Relaxed structures from a DFT study of Yb in place of Li at the 180° domain wall on (11-20) in R3c LiNbO3

They can include metastable forms and reference structures, such as a clean host or a free molecule. Learned potentials proposed many of the starting structures, and made any amorphous part.

The defect with the wall at one place (Li43Nb44O132Yb, charge +2), relaxed in r2SCAN+rVV10:
220
Lattice="9.2254 2.9541 0 -9.2254 5.9081 0 4.6119 1.4767 28.1051" pbc="T T T"
O -1.558 2.263 0.292
O 3.054 4.906 0.34
O -6.171 5.213 0.292
O -1.558 7.86 0.342
O 3.145 2.05 0.62
O -1.468 5.005 0.62
Nb 4.095 3.544 1.235
Nb -0.515 6.497 1.234
Nb -2.815 3.523 1.298
Li 0.178 3.576 1.313
Li 7.055 3.591 1.288
Nb -7.429 6.479 1.299
Li -4.433 6.529 1.316
Li 2.443 6.542 1.29
O 5.473 4.985 1.947
O 0.861 7.941 1.948
O 5.444 2.274 2.199
O 0.831 5.229 2.199
O 0.867 1.938 2.25
O -3.744 4.89 2.252
O -1.428 3.412 2.815
O -6.041 6.366 2.813
O 3.183 3.77 2.923
O -1.431 6.725 2.923
O 7.77 3.52 3.154
O 3.159 6.472 3.154
Nb -0.538 2.051 3.806
Li 2.484 2.095 3.795
Nb -5.152 5.006 3.807
Li -2.127 5.048 3.795
Nb 1.766 4.997 3.814
Li 4.759 4.995 3.805
Nb -2.843 7.946 3.81
Li 0.149 7.946 3.81
O 0.879 3.493 4.486
O -3.734 6.449 4.489
O 0.862 0.773 4.709
O -3.751 3.728 4.713
O 5.498 3.4 4.825
O 0.887 6.354 4.826
O 3.189 4.901 5.393
O -1.424 7.857 5.39
O -1.423 2.28 5.463
O -6.037 5.235 5.459
O 3.171 2.035 5.703
O -1.44 4.987 5.702
Nb -2.854 3.54 6.35
Li 0.143 3.538 6.348
Nb 4.081 3.549 6.325
Li 7.076 3.566 6.347
Nb -0.543 6.506 6.337
Li 2.461 6.524 6.342
Nb 1.751 0.591 6.353
Li -4.463 6.493 6.356
O 5.504 4.977 7.03
O 0.89 7.931 7.031
O 5.483 2.251 7.277
O 0.868 5.191 7.271
O 0.873 1.935 7.353
O -3.725 4.879 7.367
O -1.428 3.42 7.939
O -6.04 6.374 7.925
O 3.21 3.749 8.025
O -1.417 6.707 8.015
O 7.792 3.519 8.258
O 3.179 6.459 8.258
Nb -0.553 2.082 8.904
Li 2.475 2.085 8.861
Nb 6.386 2.051 8.893
Nb -5.164 5.033 8.89
Li -2.166 5.035 8.864
Nb 1.785 4.979 8.87
Li 4.78 5.012 8.882
Li 0.181 7.987 8.896
O 0.893 3.494 9.598
O -3.717 6.45 9.579
O 10.12 3.764 9.795
O 5.469 6.669 9.843
O 5.512 3.414 9.923
O 0.89 6.334 9.891
O 3.204 4.883 10.509
O -1.405 7.843 10.461
O 7.796 5.225 10.594
O 3.218 8.194 10.565
O 3.221 2.03 10.802
O -1.463 4.958 10.773
Nb -0.524 6.452 11.346
Nb 1.833 0.682 11.404
Nb 4.139 3.574 11.435
Li 2.451 6.536 11.436
Li 0.176 3.531 11.48
Li 7.159 3.513 11.484
Li -4.397 6.498 11.465
Nb 6.369 6.473 11.451
O 0.923 7.934 11.99
O 5.486 4.983 12.193
O 5.541 2.268 12.392
O 0.863 5.249 12.429
O 0.857 1.882 12.489
O -3.753 4.873 12.49
O -1.441 3.476 13.059
O 3.178 3.71 13.111
O -6.103 6.345 13.08
O -1.351 6.756 13.077
O 7.867 3.515 13.4
O 3.072 6.507 13.386
Li 2.48 2.043 14.038
Nb 1.873 4.924 14.025
Li -2.075 5.127 14.001
Nb 4.126 7.953 14.024
Nb 6.373 2.1 14.075
Li 4.809 5.04 14.097
Nb 8.661 5.139 14.086
Yb 0.36 7.967 14.051
O 0.854 3.474 14.705
O -3.751 6.488 14.7
O 5.408 3.411 15.025
O 9.958 3.854 15.094
O 0.794 6.177 15.119
O 5.286 6.716 15.057
O -1.399 7.79 15.536
O 3.13 4.825 15.598
O 2.951 8.161 15.614
O 7.612 5.206 15.667
O 3 2.11 15.978
O -1.672 5.081 15.969
Li 3.576 6.519 16.605
Li 1.298 3.549 16.679
Nb 4.301 3.608 16.698
Li 8.27 3.565 16.652
Nb 11.273 3.619 16.684
Li -3.371 6.501 16.686
Nb 6.577 6.58 16.66
Nb -0.347 6.486 16.786
O 5.266 5.09 17.322
O 0.662 8.011 17.265
O 5.255 2.221 17.597
O 9.884 4.843 17.567
O 0.614 5.122 17.647
O 5.236 7.807 17.551
O 2.937 3.725 18.172
O -1.706 6.665 18.178
O 7.545 6.326 18.269
O 2.944 9.294 18.31
O 7.557 3.612 18.508
O 2.926 6.57 18.51
Li 3.632 2.102 19.21
Nb 6.607 2.172 19.221
Li -0.987 5.018 19.234
Nb 2.032 5.089 19.219
Li 5.964 5.071 19.213
Nb 8.961 5.06 19.224
Li 1.335 8.009 19.208
Nb 4.341 8.003 19.247
O 0.636 3.608 19.871
O -3.978 6.559 19.857
O 5.226 3.372 20.076
O 0.617 6.326 20.075
O 9.839 3.704 20.18
O 5.232 6.653 20.181
O 7.533 5.185 20.745
O 2.948 4.866 20.823
O -1.671 7.814 20.806
O 2.924 8.133 20.75
O 2.927 2.135 21.066
O -1.689 5.089 21.073
Li 8.276 3.574 21.745
Li 1.347 3.557 21.768
Nb 4.337 3.568 21.792
Li -3.251 6.506 21.761
Nb -0.264 6.525 21.766
Li 3.66 6.528 21.758
Nb 6.664 6.534 21.763
Nb 2.045 9.494 21.755
O 5.252 5.079 22.405
O 0.635 8.038 22.401
O 9.852 4.839 22.643
O 5.236 7.79 22.642
O 5.239 2.215 22.705
O 0.624 5.174 22.706
O 2.926 3.716 23.27
O -1.687 6.674 23.269
O 7.565 6.345 23.394
O 2.949 9.298 23.387
O 7.548 3.623 23.611
O 2.935 6.576 23.613
Li 3.664 2.122 24.3
Li 5.943 5.019 24.317
Li -0.949 5.083 24.292
Nb 2.038 5.086 24.3
Nb 8.963 5.062 24.305
Nb -2.564 8.032 24.295
Li 1.327 7.977 24.31
Nb 4.349 8.02 24.303
O 0.66 3.594 24.948
O -3.955 6.552 24.946
O 5.246 3.342 25.177
O 0.635 6.295 25.177
O 9.857 3.702 25.288
O 5.244 6.659 25.287
O 7.559 5.176 25.849
O 2.947 8.132 25.848
O 2.989 4.84 25.898
O -1.622 7.795 25.9
O 12.182 5.083 26.154
O 7.57 8.037 26.15
Li 1.375 3.521 26.817
Li 8.252 3.54 26.791
Li -3.241 6.478 26.815
Li 3.64 6.494 26.789
Nb 6.632 6.549 26.809
Nb 2.019 9.502 26.812
Nb 4.334 3.567 26.873
Nb -0.283 6.521 26.88
O 5.287 5.063 27.479
O 0.675 8.014 27.481
O 5.382 2.208 27.759
O 9.991 4.849 27.808
O 0.768 5.161 27.758
O 5.379 7.806 27.807

The defect with the wall at one place (Li43Nb44O132Yb, charge +2), relaxed in r2SCAN+rVV10:
220
Lattice="9.2254 2.9541 0 -9.2254 5.9081 0 4.6119 1.4767 28.1051" pbc="T T T"
O -1.556 2.256 0.292
O 3.062 4.899 0.337
O -6.169 5.208 0.293
O -1.549 7.854 0.34
O 3.153 2.046 0.62
O -1.461 5.001 0.619
Nb 4.095 3.54 1.247
Nb -0.51 6.49 1.243
Nb -2.81 3.521 1.303
Li 0.185 3.573 1.316
Li 7.061 3.586 1.294
Nb -7.426 6.477 1.302
Li -4.429 6.528 1.32
Li 2.451 6.537 1.294
O 5.477 4.981 1.946
O 0.865 7.937 1.949
O 0.875 1.937 2.249
O 5.453 2.273 2.197
O -3.737 4.889 2.25
O 0.84 5.227 2.197
O -1.421 3.405 2.813
O -6.035 6.359 2.812
O 3.187 3.761 2.922
O -1.427 6.718 2.923
O 7.779 3.512 3.155
O 3.168 6.463 3.154
Nb -0.53 2.043 3.81
Li 2.486 2.086 3.801
Nb -5.146 4.999 3.811
Li -2.123 5.04 3.801
Nb 1.768 4.999 3.822
Li 4.766 4.995 3.811
Nb -2.84 7.946 3.815
Li 0.155 7.946 3.815
O 0.883 3.492 4.487
O -3.73 6.446 4.487
O 0.873 0.771 4.707
O -3.74 3.726 4.71
O 5.502 3.398 4.825
O 0.89 6.351 4.825
O 3.193 4.896 5.392
O -1.421 7.85 5.392
O -1.417 2.271 5.46
O -6.032 5.224 5.457
O 3.18 2.03 5.702
O -1.431 4.982 5.701
Nb 4.083 3.544 6.331
Nb -0.542 6.501 6.347
Nb 1.758 0.588 6.359
Nb -2.847 3.535 6.353
Li 0.147 3.533 6.355
Li 7.082 3.559 6.353
Li -4.461 6.488 6.36
Li 2.466 6.519 6.351
O 5.509 4.972 7.029
O 0.894 7.924 7.029
O 0.883 1.93 7.347
O 5.486 2.246 7.278
O 0.873 5.191 7.276
O -3.717 4.876 7.359
O -1.419 3.411 7.931
O -6.029 6.362 7.919
O 3.214 3.743 8.027
O -1.41 6.699 8.023
O 7.797 3.503 8.258
O 3.185 6.447 8.261
Nb 6.384 2.049 8.897
Nb -0.552 2.071 8.91
Li 2.485 2.077 8.863
Nb -5.153 5.02 8.893
Li -2.157 5.02 8.875
Nb 1.788 4.974 8.876
Li 4.796 5.009 8.888
Li 0.189 7.979 8.893
O 0.901 3.484 9.592
O -3.71 6.442 9.579
O 10.13 3.745 9.783
O 5.486 6.662 9.831
O 5.511 3.402 9.928
O 0.893 6.325 9.905
O 3.202 4.876 10.522
O -1.41 7.838 10.482
O 7.809 5.209 10.581
O 3.225 8.181 10.556
O 3.232 2.025 10.802
O -1.438 4.951 10.778
Nb 1.837 0.681 11.395
Nb 4.139 3.575 11.449
Nb -0.521 6.458 11.355
Li 2.472 6.54 11.447
Li 0.154 3.513 11.473
Li 7.16 3.531 11.494
Li -4.412 6.476 11.473
Nb 6.362 6.489 11.465
O 0.937 7.925 12.008
O 5.505 4.961 12.187
O 5.542 2.245 12.4
O 0.882 5.228 12.444
O 0.884 1.891 12.46
O -3.724 4.873 12.465
O -1.415 3.44 13.035
O 3.205 3.68 13.14
O -6.063 6.318 13.052
O -1.323 6.726 13.11
O 7.895 3.485 13.42
O 3.115 6.478 13.385
Nb 1.867 4.894 14.013
Li -2.14 5.027 14.047
Li 2.485 1.97 14.086
Nb 6.38 2.05 14.057
Li 4.864 5.011 14.127
Nb 8.667 5.117 14.09
Nb 4.085 7.947 14.064
Yb 0.386 7.956 14.076
O 0.851 3.489 14.735
O -3.731 6.454 14.713
O 10.122 3.882 15.001
O 5.462 6.717 14.973
O 5.538 3.379 15.076
O 0.94 6.204 15.154
O 3.24 4.854 15.588
O -1.338 7.789 15.568
O 3.056 8.19 15.626
O 7.714 5.239 15.682
O -1.478 4.98 15.948
O 3.183 2.019 15.96
Li 2.501 6.499 16.545
Li 7.132 3.543 16.571
Li 0.119 3.577 16.626
Li -4.428 6.571 16.603
Nb 4.106 3.523 16.657
Nb -0.53 6.4 16.739
Nb 6.363 6.531 16.691
Nb 11.048 3.616 16.776
O 0.82 7.981 17.214
O 5.43 5.012 17.284
O 5.357 2.268 17.594
O 9.936 4.931 17.582
O 0.697 5.196 17.632
O 5.294 7.866 17.557
O 3.039 3.718 18.24
O 7.65 6.346 18.199
O 3.049 9.326 18.223
O -1.597 6.65 18.268
O 7.571 3.603 18.523
O 2.931 6.569 18.517
Li 3.655 2.092 19.244
Nb 6.589 2.168 19.211
Li 5.914 5.035 19.244
Nb 2.015 5.09 19.218
Li 1.281 7.974 19.245
Li -0.97 5.012 19.261
Nb 8.894 5.091 19.259
Nb 4.312 8.01 19.263
O 0.637 3.619 19.876
O -3.979 6.558 19.864
O 5.243 3.367 20.107
O 0.637 6.319 20.108
O 9.842 3.714 20.158
O 5.235 6.651 20.161
O 7.521 5.203 20.734
O 2.914 8.156 20.719
O 2.946 4.87 20.832
O -1.677 7.806 20.826
O 2.928 2.145 21.068
O -1.688 5.09 21.078
Li 8.244 3.571 21.743
Li 1.339 3.588 21.773
Nb 4.328 3.584 21.805
Nb 11.244 3.618 21.752
Li -3.257 6.538 21.762
Nb -0.28 6.547 21.777
Li 3.628 6.536 21.757
Nb 6.636 6.571 21.783
O 5.249 5.09 22.415
O 0.633 8.051 22.406
O 9.844 4.85 22.635
O 5.226 7.796 22.631
O 5.228 2.225 22.721
O 0.609 5.186 22.723
O 2.915 3.715 23.278
O -1.697 6.671 23.284
O 7.562 6.348 23.389
O 2.946 9.297 23.369
O 7.548 3.625 23.611
O 2.933 6.577 23.61
Li 3.663 2.125 24.295
Li 5.942 5.021 24.323
Li -0.942 5.088 24.291
Nb 2.03 5.093 24.301
Nb 8.959 5.062 24.315
Nb -2.568 8.039 24.302
Li 1.327 7.983 24.31
Nb 4.335 8.025 24.317
O -3.961 6.552 24.948
O 0.655 3.594 24.952
O 5.247 3.345 25.18
O 0.637 6.301 25.182
O 9.861 3.703 25.282
O 5.246 6.664 25.281
O 7.559 5.177 25.842
O 2.946 8.133 25.838
O 2.986 4.84 25.899
O -1.624 7.796 25.905
O 7.574 8.036 26.15
O 12.186 5.08 26.151
Li 1.378 3.526 26.818
Li 8.247 3.54 26.793
Nb 11.243 3.604 26.823
Li -3.238 6.482 26.817
Li 3.633 6.493 26.789
Nb 6.631 6.555 26.813
Nb 4.333 3.569 26.877
Nb -0.28 6.521 26.886
O 5.289 5.064 27.478
O 0.679 8.015 27.482
O 5.385 2.21 27.761
O 9.998 4.845 27.802
O 0.773 5.161 27.761
O 5.386 7.803 27.804
